Relaxed crystal structures

PrCd3P3 (P63/mmc), relaxed in r2SCAN:
{"group": "P6_3/mmc", "cell": {"a": 4.294, "c": 21.169}, "sites": [["Pr", "2a", 0, 0, 0], ["Cd", "2c", "1/3", "2/3", 0.25], ["Cd", "4f", "1/3", "2/3", 0.6274], ["P", "2d", "1/3", "2/3", 0.75], ["P", "4f", "1/3", "2/3", 0.0792]]}
